Relaxed crystal structures

Pd6PbTe (Fm-3m), relaxed in r2SCAN:
{"group": "Fm-3m", "cell": {"a": 8.139}, "sites": [["Pb", "4a", 0, 0, 0], ["Pd", "24d", 0, 0.25, 0.25], ["Te", "4b", 0.5, 0.5, 0.5]]}

Pd3Te2 (R32), relaxed in PBEsol:
{"group": "R32", "cell": {"a": 6.736, "c": 7.935}, "sites": [["Pd", "9e", 0.2441, 0, 0.5], ["Te", "6c", 0, 0, 0.2341]]}

Pd5IrTe4 (C2), relaxed in r2SCAN:
{"group": "C2", "cell": {"a": 11.463, "b": 6.773, "c": 6.598, "beta": 123.82}, "sites": [["Ir", "2b", 0, 0.244, 0.5], ["Pd", "2a", 0, 0.7524, 0], ["Pd", "4c", 0.877, 0.8778, 0.2524], ["Pd", "4c", 0.8764, 0.3877, 0.757], ["Te", "4c", 0.8712, 0.0129, 0.6292], ["Te", "4c", 0.8701, 0.4956, 0.1443]]}

Pd5IrTe4 (C2), relaxed in r2SCAN:
{"group": "C2", "cell": {"a": 6.563, "b": 6.744, "c": 9.581, "beta": 91.28}, "sites": [["Ir", "2a", 0, 0.744, 0], ["Pd", "2b", 0, 0.7511, 0.5], ["Pd", "4c", 0.6201, 0.8801, 0.8751], ["Pd", "4c", 0.6254, 0.8852, 0.3771], ["Te", "4c", 0.2306, 0.0006, 0.8735], ["Te", "4c", 0.2378, 0.0061, 0.3686]]}

Pd5RhTe4 (C2), relaxed in PBEsol:
{"group": "C2", "cell": {"a": 6.505, "b": 6.707, "c": 9.408, "beta": 91.6}, "sites": [["Rh", "2a", 0, 0.744, 0], ["Pd", "2b", 0, 0.7492, 0.5], ["Pd", "4c", 0.6196, 0.8793, 0.876], ["Pd", "4c", 0.6246, 0.8848, 0.3774], ["Te", "4c", 0.2291, 0.0011, 0.8721], ["Te", "4c", 0.2332, 0.0059, 0.3661]]}

Pd5RhTe4 (P1), relaxed in r2SCAN:
{"group": "P1", "cell": {"a": 4.733, "b": 4.723, "c": 18.994, "alpha": 91.3, "beta": 90.89, "gamma": 91.1}, "sites": [["Rh", "1a", 0.744, 0.256, 0.125], ["Rh", "1a", 0.483, 0.7364, 0.065], ["Pd", "1a", 0.2529, 0.5034, 0.1882], ["Pd", "1a", 0.7453, 0.2529, 0.3759], ["Pd", "1a", 0.5052, 0.7434, 0.3141], ["Pd", "1a", 0.2541, 0.4942, 0.4374], ["Pd", "1a", 0.7366, 0.2458, 0.6271], ["Pd", "1a", 0.4951, 0.7357, 0.5658], ["Pd", "1a", 0.2456, 0.4895, 0.6882], ["Pd", "1a", 0.7231, 0.2484, 0.8786], ["Pd", "1a", 0.4833, 0.7377, 0.8174], ["Pd", "1a", 0.2311, 0.4908, 0.9392], ["Te", "1a", 0.2352, 0.2273, 0.063], ["Te", "1a", 0.759, 0.7674, 0.186], ["Te", "1a", 0.2382, 0.2336, 0.3095], ["Te", "1a", 0.7595, 0.7601, 0.4419], ["Te", "1a", 0.2301, 0.23, 0.5607], ["Te", "1a", 0.7508, 0.7542, 0.6939], ["Te", "1a", 0.2179, 0.2294, 0.8125], ["Te", "1a", 0.7406, 0.7572, 0.9471]]}

Pd5RuTe4 (C2), relaxed in r2SCAN:
{"group": "C2", "cell": {"a": 11.483, "b": 6.758, "c": 6.621, "beta": 124.05}, "sites": [["Ru", "2b", 0, 0.244, 0.5], ["Pd", "2a", 0, 0.7536, 0], ["Pd", "4c", 0.8765, 0.8755, 0.2518], ["Pd", "4c", 0.8765, 0.3876, 0.7601], ["Te", "4c", 0.8708, 0.014, 0.6258], ["Te", "4c", 0.8705, 0.4917, 0.1468]]}

CoPd5Te4 (C2), relaxed in r2SCAN:
{"group": "C2", "cell": {"a": 11.434, "b": 6.724, "c": 6.566, "beta": 123.58}, "sites": [["Co", "2b", 0, 0.244, 0.5], ["Pd", "2a", 0, 0.7526, 0], ["Pd", "4c", 0.8766, 0.881, 0.2527], ["Pd", "4c", 0.8771, 0.3872, 0.7548], ["Te", "4c", 0.8719, 0.0142, 0.6268], ["Te", "4c", 0.8711, 0.4932, 0.145]]}

Pd5PtTe4 (C2), relaxed in PBEsol:
{"group": "C2", "cell": {"a": 11.318, "b": 6.714, "c": 6.551, "beta": 123.38}, "sites": [["Pt", "2b", 0, 0.244, 0.5], ["Pd", "2a", 0, 0.7459, 0], ["Pd", "4c", 0.8779, 0.878, 0.2552], ["Pd", "4c", 0.8778, 0.3801, 0.7559], ["Te", "4c", 0.8671, 0.001, 0.6329], ["Te", "4c", 0.8664, 0.4991, 0.134]]}

CoPd5Te4 (C2), relaxed in PBEsol:
{"group": "C2", "cell": {"a": 11.264, "b": 6.602, "c": 6.436, "beta": 123.17}, "sites": [["Co", "2b", 0, 0.244, 0.5], ["Pd", "2a", 0, 0.7595, 0], ["Pd", "4c", 0.8762, 0.8829, 0.2525], ["Pd", "4c", 0.8775, 0.3979, 0.7548], ["Te", "4c", 0.8712, 0.0225, 0.6289], ["Te", "4c", 0.8696, 0.4902, 0.1548]]}

Pd6SiTe2 (P-62m), relaxed in PBEsol:
{"group": "P-62m", "cell": {"a": 6.869, "c": 3.673}, "sites": [["Pd", "3f", 0.2395, 0, 0], ["Pd", "3g", 0.6342, 0, 0.5], ["Te", "2c", "1/3", "2/3", 0], ["Si", "1b", 0, 0, 0.5]]}

Pd5RhTe4 (P1), relaxed in r2SCAN:
{"group": "P1", "cell": {"a": 9.438, "b": 4.705, "c": 9.599, "alpha": 90.53, "beta": 91.42, "gamma": 90.52}, "sites": [["Rh", "1a", 0.372, 0.253, 0.25], ["Rh", "1a", 0.87, 0.2587, 0.2504], ["Pd", "1a", 0.2466, 0.7438, 0.125], ["Pd", "1a", 0.7463, 0.7632, 0.1241], ["Pd", "1a", 0.1274, 0.4942, 0.3727], ["Pd", "1a", 0.6278, 0.0136, 0.3731], ["Pd", "1a", 0.3726, 0.2645, 0.7492], ["Pd", "1a", 0.8707, 0.2786, 0.7479], ["Pd", "1a", 0.2508, 0.7496, 0.6241], ["Pd", "1a", 0.7494, 0.779, 0.6231], ["Pd", "1a", 0.1262, 0.5056, 0.8709], ["Pd", "1a", 0.6268, 0.5209, 0.8724], ["Te", "1a", 0.1137, 0.2394, 0.1216], ["Te", "1a", 0.6146, 0.2628, 0.1224], ["Te", "1a", 0.3793, 0.7529, 0.3741], ["Te", "1a", 0.8808, 0.7603, 0.3738], ["Te", "1a", 0.117, 0.2422, 0.6189], ["Te", "1a", 0.6168, 0.2817, 0.6173], ["Te", "1a", 0.3772, 0.774, 0.8811], ["Te", "1a", 0.8794, 0.7829, 0.8795]]}

Pd20Rh4Te15 (P1), no spin, relaxed in r2SCAN:
{"group": "P1", "cell": {"a": 9.411, "b": 9.44, "c": 9.406, "alpha": 90.81, "beta": 91.08, "gamma": 91.13}, "sites": [["Rh", "1a", 0.25, 0.372, 0.128], ["Rh", "1a", 0.3808, 0.1245, 0.7542], ["Rh", "1a", 0.883, 0.1218, 0.7476], ["Rh", "1a", 0.1419, 0.7469, 0.8677], ["Pd", "1a", 0.376, 0.1252, 0.2332], ["Pd", "1a", 0.8871, 0.1216, 0.2453], ["Pd", "1a", 0.3822, 0.6247, 0.2467], ["Pd", "1a", 0.8869, 0.6213, 0.2467], ["Pd", "1a", 0.3857, 0.6228, 0.7565], ["Pd", "1a", 0.8849, 0.6216, 0.753], ["Pd", "1a", 0.7643, 0.3662, 0.1283], ["Pd", "1a", 0.2534, 0.8718, 0.1241], ["Pd", "1a", 0.7677, 0.8686, 0.1252], ["Pd", "1a", 0.263, 0.3659, 0.6306], ["Pd", "1a", 0.7621, 0.3658, 0.6274], ["Pd", "1a", 0.2622, 0.8674, 0.6234], ["Pd", "1a", 0.7631, 0.8679, 0.6266], ["Pd", "1a", 0.1374, 0.2338, 0.3691], ["Pd", "1a", 0.6367, 0.2448, 0.3705], ["Pd", "1a", 0.1398, 0.7427, 0.3678], ["Pd", "1a", 0.6407, 0.7485, 0.3689], ["Pd", "1a", 0.1365, 0.2334, 0.8852], ["Pd", "1a", 0.6389, 0.2451, 0.8759], ["Pd", "1a", 0.6413, 0.7517, 0.8738], ["Te", "1a", 0.6303, 0.1118, 0.1172], ["Te", "1a", 0.1283, 0.6112, 0.1058], ["Te", "1a", 0.6313, 0.6141, 0.1166], ["Te", "1a", 0.1301, 0.1118, 0.6239], ["Te", "1a", 0.6258, 0.1123, 0.6235], ["Te", "1a", 0.1313, 0.6131, 0.622], ["Te", "1a", 0.6285, 0.6133, 0.6175], ["Te", "1a", 0.3842, 0.3721, 0.3712], ["Te", "1a", 0.8991, 0.3716, 0.3796], ["Te", "1a", 0.3907, 0.8836, 0.373], ["Te", "1a", 0.8987, 0.8809, 0.3786], ["Te", "1a", 0.3862, 0.3685, 0.8937], ["Te", "1a", 0.8995, 0.3668, 0.8826], ["Te", "1a", 0.3854, 0.885, 0.8849], ["Te", "1a", 0.9068, 0.8858, 0.8817]]}

Pd30Rh6Te23 (P1), relaxed in r2SCAN:
{"group": "P1", "cell": {"a": 9.435, "b": 9.459, "c": 14.142, "alpha": 90.76, "beta": 91.09, "gamma": 91.32}, "sites": [["Rh", "1a", 0.243, 0.375, 0.086], ["Rh", "1a", 0.634, 0.7514, 0.9153], ["Rh", "1a", 0.8741, 0.1262, 0.501], ["Rh", "1a", 0.3742, 0.6256, 0.5008], ["Rh", "1a", 0.8738, 0.1277, 0.834], ["Rh", "1a", 0.1316, 0.7494, 0.5805], ["Pd", "1a", 0.3669, 0.127, 0.1558], ["Pd", "1a", 0.8767, 0.1263, 0.1646], ["Pd", "1a", 0.3762, 0.6264, 0.1664], ["Pd", "1a", 0.8755, 0.6269, 0.166], ["Pd", "1a", 0.3757, 0.1245, 0.5011], ["Pd", "1a", 0.8749, 0.6227, 0.4987], ["Pd", "1a", 0.3749, 0.1261, 0.8382], ["Pd", "1a", 0.3729, 0.6245, 0.8354], ["Pd", "1a", 0.8802, 0.6258, 0.836], ["Pd", "1a", 0.755, 0.371, 0.0857], ["Pd", "1a", 0.2538, 0.869, 0.0819], ["Pd", "1a", 0.7551, 0.874, 0.0853], ["Pd", "1a", 0.2547, 0.3661, 0.418], ["Pd", "1a", 0.7511, 0.3702, 0.417], ["Pd", "1a", 0.2526, 0.8724, 0.4168], ["Pd", "1a", 0.7547, 0.8681, 0.4169], ["Pd", "1a", 0.2515, 0.3692, 0.7549], ["Pd", "1a", 0.7555, 0.3729, 0.7529], ["Pd", "1a", 0.2533, 0.8713, 0.7545], ["Pd", "1a", 0.7569, 0.871, 0.7499], ["Pd", "1a", 0.1269, 0.2403, 0.2461], ["Pd", "1a", 0.6276, 0.2481, 0.2468], ["Pd", "1a", 0.1328, 0.7474, 0.2467], ["Pd", "1a", 0.6304, 0.7512, 0.246], ["Pd", "1a", 0.1338, 0.2458, 0.5848], ["Pd", "1a", 0.6292, 0.2498, 0.5827], ["Pd", "1a", 0.6343, 0.7459, 0.5825], ["Pd", "1a", 0.1306, 0.2396, 0.9217], ["Pd", "1a", 0.6297, 0.2511, 0.9164], ["Pd", "1a", 0.1307, 0.7496, 0.915], ["Te", "1a", 0.6201, 0.117, 0.0776], ["Te", "1a", 0.1194, 0.6121, 0.0781], ["Te", "1a", 0.6231, 0.6185, 0.0745], ["Te", "1a", 0.1136, 0.1144, 0.4141], ["Te", "1a", 0.6257, 0.1151, 0.4148], ["Te", "1a", 0.1274, 0.6169, 0.4164], ["Te", "1a", 0.6133, 0.6153, 0.4112], ["Te", "1a", 0.116, 0.1131, 0.7503], ["Te", "1a", 0.6249, 0.1166, 0.7481], ["Te", "1a", 0.1208, 0.6175, 0.7408], ["Te", "1a", 0.6226, 0.6188, 0.7511], ["Te", "1a", 0.3762, 0.3731, 0.2474], ["Te", "1a", 0.8887, 0.3769, 0.2529], ["Te", "1a", 0.3834, 0.8868, 0.2503], ["Te", "1a", 0.8901, 0.8841, 0.2522], ["Te", "1a", 0.3847, 0.3864, 0.5888], ["Te", "1a", 0.8861, 0.3736, 0.5858], ["Te", "1a", 0.3815, 0.8722, 0.5875], ["Te", "1a", 0.8923, 0.8831, 0.5858], ["Te", "1a", 0.3782, 0.3785, 0.9299], ["Te", "1a", 0.8929, 0.3705, 0.9232], ["Te", "1a", 0.3918, 0.8784, 0.9238], ["Te", "1a", 0.8842, 0.8877, 0.9215]]}
